Relaxed point defects in ScTaRe3Al (P63mc)

Each is one defect in a periodic cell, named by the atoms that it adds and removes. Nearby atoms may have rearranged, and its site needn't be the most stable one. Unless it was free, the lattice is the bulk crystal's, which may come from another functional.

One Sc vacancy (Al8Re24Sc7Ta8), relaxed in r2SCAN:
47
Lattice="-5.1917 0 8.4501 -5.1917 0 -8.4501 5.1917 -8.9923 0" pbc="T T T"
Re -1.321 -8.212 -6.326
Re -2.581 -6.031 -6.331
Re -3.924 -3.729 -6.328
Re -5.192 -1.534 -6.324
Ta 0 -5.993 -4.935
Ta -2.596 -1.498 -4.793
Al -2.601 -4.497 -4.2
Al -5.192 -0.001 -4.195
Sc -2.594 -7.488 -3.678
Sc -5.192 -3.001 -3.674
Re 0 -7.46 -2.091
Re -3.933 -5.268 -2.105
Re -1.268 -5.26 -2.094
Re 1.268 -5.26 -2.094
Re -2.594 -2.967 -2.09
Re -6.518 -0.769 -2.086
Re -3.866 -0.769 -2.086
Re -1.325 -0.77 -2.083
Ta -2.626 -7.477 -0.561
Ta 2.626 -7.477 -0.561
Ta -5.192 -3.034 -0.557
Ta 0 -3.001 -0.57
Al 0 -8.99 0.041
Al -5.192 -8.935 0.037
Al -7.742 -4.527 0.032
Al -2.642 -4.527 0.032
Sc 0 -6.002 0.544
Sc -7.781 -1.496 0.554
Sc -2.602 -1.496 0.554
Re -3.87 -8.212 2.124
Re -1.323 -8.226 2.142
Re 1.323 -8.226 2.142
Re -2.61 -6.031 2.119
Re -6.451 -3.742 2.12
Re -3.932 -3.742 2.12
Re -1.267 -3.729 2.122
Re -5.192 -1.528 2.144
Ta 0 -5.991 3.649
Ta -2.595 -1.498 3.657
Al -2.591 -4.497 4.25
Al 0 -8.987 4.271
Sc -2.598 -7.488 4.772
Sc -5.192 -3.005 4.769
Re -1.259 -5.268 6.345
Re 0 -7.448 6.351
Re -2.598 -2.967 6.36
Re -3.867 -0.77 6.367

One Ta vacancy (Al8Re24Sc8Ta7), relaxed in r2SCAN:
47
Lattice="-5.1917 0 8.4501 -5.1917 0 -8.4501 5.1917 -8.9923 0" pbc="T T T"
Al -2.595 -4.492 -8.413
Al -5.192 -0.008 -8.433
Re -1.334 -8.228 -6.35
Re -2.598 -6.035 -6.34
Re -3.931 -3.723 -6.308
Re -5.192 -1.54 -6.316
Ta -2.59 -1.494 -4.796
Al 0 -8.96 -4.205
Al -2.574 -4.513 -4.197
Sc -2.535 -7.457 -3.701
Sc -5.192 -2.998 -3.683
Re -3.925 -5.263 -2.09
Re -2.596 -2.965 -2.1
Re -6.515 -0.769 -2.105
Re -3.868 -0.769 -2.105
Re -1.328 -0.768 -2.104
Re 0 -7.456 -2.031
Re -1.265 -5.264 -2.026
Re 1.265 -5.264 -2.026
Ta -2.608 -7.501 -0.582
Ta 2.608 -7.501 -0.582
Ta -5.192 -3.002 -0.599
Ta 0 -2.987 -0.567
Al -2.597 -4.492 0.037
Al -5.192 -0.006 0.035
Sc -7.784 -1.497 0.537
Sc -2.6 -1.497 0.537
Sc 0 -5.999 0.574
Sc -5.192 -5.995 0.662
Re -3.857 -8.228 2.1
Re -1.321 -8.232 2.136
Re 1.321 -8.232 2.136
Re -2.593 -6.035 2.11
Re -6.457 -3.723 2.107
Re -3.927 -3.723 2.107
Re -1.261 -3.723 2.142
Re -5.192 -1.523 2.135
Ta 0 -6.004 3.674
Ta -2.601 -1.494 3.654
Al 0 -8.987 4.262
Al -2.617 -4.513 4.253
Sc -2.657 -7.457 4.749
Sc -5.192 -3.067 4.747
Re -3.864 -0.768 6.346
Re 0 -7.457 6.356
Re -1.267 -5.263 6.36
Re -2.596 -2.965 6.35

One Re vacancy (Al8Re23Sc8Ta8), relaxed in r2SCAN:
47
Lattice="-5.1917 0 8.4501 -5.1917 0 -8.4501 5.1917 -8.9923 0" pbc="T T T"
Al -2.598 -4.495 -8.41
Re -1.296 -8.235 -6.31
Re -2.58 -6.044 -6.317
Re -3.916 -3.734 -6.313
Re -5.182 -1.532 -6.319
Ta 0.009 -6.005 -4.791
Ta -2.643 -1.577 -4.766
Al -2.596 -4.497 -4.193
Al -5.171 -0.001 -4.188
Sc -2.595 -7.502 -3.686
Sc -5.2 -2.991 -3.659
Re -0.005 -7.464 -2.067
Re -3.921 -5.263 -2.084
Re -1.26 -5.257 -2.104
Re 1.271 -5.265 -2.093
Re -2.596 -2.961 -2.083
Re -6.527 -0.76 -2.069
Re -3.878 -0.768 -2.061
Re -1.333 -0.76 -2.117
Ta -2.655 -7.47 -0.613
Ta 2.587 -7.494 -0.581
Ta -5.195 -2.992 -0.558
Ta 0.008 -2.997 -0.59
Al -5.176 -8.987 0.029
Al -2.584 -4.523 0.048
Al -0.078 -8.947 0.114
Sc -5.182 -6.007 0.567
Sc 0.018 -5.969 0.558
Sc -7.808 -1.524 0.555
Sc -2.589 -1.497 0.552
Re -3.731 -8.248 2.12
Re 1.312 -8.249 2.143
Re -2.514 -6.14 2.124
Re -3.904 -3.75 2.142
Re -6.44 -3.736 2.133
Re -1.261 -3.735 2.135
Re -5.182 -1.507 2.143
Ta 0.046 -5.919 3.685
Ta -2.593 -1.5 3.661
Al -0.122 -8.923 4.151
Al -2.578 -4.522 4.248
Sc -2.613 -7.489 4.755
Sc -5.189 -2.995 4.758
Re -0.008 -7.464 6.332
Re -3.881 -0.769 6.321
Re -1.266 -5.258 6.368
Re -2.6 -2.959 6.354

One Al vacancy (Al7Re24Sc8Ta8), relaxed in r2SCAN:
47
Lattice="-5.1917 0 8.4501 -5.1917 0 -8.4501 5.1917 -8.9923 0" pbc="T T T"
Al -2.597 -4.496 -8.418
Re -1.3 -8.242 -6.387
Re -5.192 -1.497 -6.385
Re -2.589 -6.038 -6.323
Re -3.928 -3.717 -6.322
Ta 0 -5.988 -4.82
Ta -2.594 -1.499 -4.81
Al 0 -8.982 -4.233
Al -2.586 -4.496 -4.192
Sc -2.597 -7.501 -3.676
Sc -5.192 -2.986 -3.694
Re 0 -7.464 -2.107
Re -3.93 -5.27 -2.095
Re -1.27 -5.263 -2.093
Re 1.27 -5.263 -2.093
Re -2.594 -2.952 -2.091
Re -6.525 -0.765 -2.106
Re -3.859 -0.765 -2.106
Re -1.298 -0.746 -2.008
Ta -2.574 -7.481 -0.574
Ta 2.574 -7.481 -0.574
Ta -5.192 -2.999 -0.58
Ta 0 -3.022 -0.568
Al 0 -8.99 0.034
Al -2.594 -4.496 0.032
Sc -5.192 -6.003 0.537
Sc -7.792 -1.492 0.542
Sc -2.592 -1.492 0.542
Sc 0 -5.996 0.555
Re -3.891 -8.242 2.063
Re -1.333 -8.228 2.143
Re 1.333 -8.228 2.143
Re -2.603 -6.038 2.127
Re -6.46 -3.728 2.13
Re -3.923 -3.728 2.13
Re -1.264 -3.717 2.128
Re -5.192 -1.525 2.146
Ta -2.598 -1.499 3.641
Ta 0 -5.99 3.667
Al -2.605 -4.496 4.258
Al -5.192 -0.004 4.308
Sc -2.594 -7.501 4.774
Sc -5.192 -2.987 4.789
Re 0 -7.495 6.439
Re -1.262 -5.27 6.355
Re -2.598 -2.952 6.359
Re -3.894 -0.746 6.442
